Relaxed structures: MoTe2 on Mo0.75W0.25Te2

In the stack, the two sheets are strained by up to about 3% to share a cell.

The stack (Mo22Te50W3), relaxed in r2SCAN+rVV10:
75
Lattice="12.5249 0 0 -6.2624 10.8468 0 0 0 25.0746" pbc="T T F"
Te 2.087 0 7.026
Te 8.35 0 7.027
Te -1.044 1.807 7.027
Te 5.219 1.808 7.024
Te 2.088 3.616 7.027
Te 8.35 3.615 7.027
Te -1.044 5.423 7.024
Te 5.218 5.424 7.027
Te -4.174 7.232 7.026
Te 2.088 7.23 7.027
Te -1.044 9.039 7.027
Te 5.219 9.039 7.024
Mo 6.26 0.005 8.796
Mo 3.135 1.81 8.796
W 9.392 1.807 8.797
Mo -0.003 3.62 8.797
Mo 6.261 3.612 8.796
Mo -3.126 5.423 8.796
W 3.131 5.423 8.799
Mo -0.002 7.228 8.798
Mo 6.261 7.234 8.796
W -3.13 9.04 8.797
Mo 3.135 9.038 8.797
Mo 6.259 10.843 8.795
Te 2.087 0.003 10.56
Te 8.348 -0.001 10.57
Te 5.219 1.811 10.573
Te 11.475 1.806 10.566
Te 2.085 3.618 10.57
Te 8.35 3.614 10.572
Te -1.044 5.424 10.574
Te 5.221 5.42 10.57
Te -4.169 7.232 10.564
Te 2.089 7.228 10.572
Te -1.041 9.044 10.569
Te 5.219 9.034 10.565
Te 5.61 0.444 14.455
Te 8.983 1.286 14.455
Te -0.166 2.119 14.461
Te 3.203 2.95 14.456
Te 6.571 3.786 14.453
Te -2.58 4.62 14.454
Te 0.793 5.455 14.453
Te 4.16 6.291 14.456
Te 7.531 7.123 14.462
Te -1.619 7.953 14.457
Te 1.754 8.793 14.454
Te 5.126 9.631 14.464
Te -4.024 10.457 14.466
Mo 0.311 0.171 16.283
Mo 3.684 1.004 16.28
Mo 7.054 1.839 16.278
Mo 10.427 2.674 16.279
Mo 1.275 3.508 16.28
Mo 4.646 4.342 16.279
Mo 8.017 5.175 16.279
Mo -1.135 6.009 16.279
Mo 2.236 6.846 16.279
Mo 5.607 7.68 16.281
Mo -3.544 8.512 16.282
Mo -0.172 9.347 16.279
Mo 3.199 10.184 16.28
Te 5.609 0.448 18.1
Te 8.981 1.283 18.101
Te -0.172 2.117 18.101
Te 3.201 2.951 18.101
Te 6.572 3.786 18.1
Te -2.58 4.62 18.1
Te 0.792 5.455 18.1
Te 4.164 6.289 18.101
Te 7.536 7.123 18.101
Te -1.617 7.957 18.101
Te 1.755 8.792 18.101
Te 5.127 9.626 18.101
Te -4.025 10.461 18.101
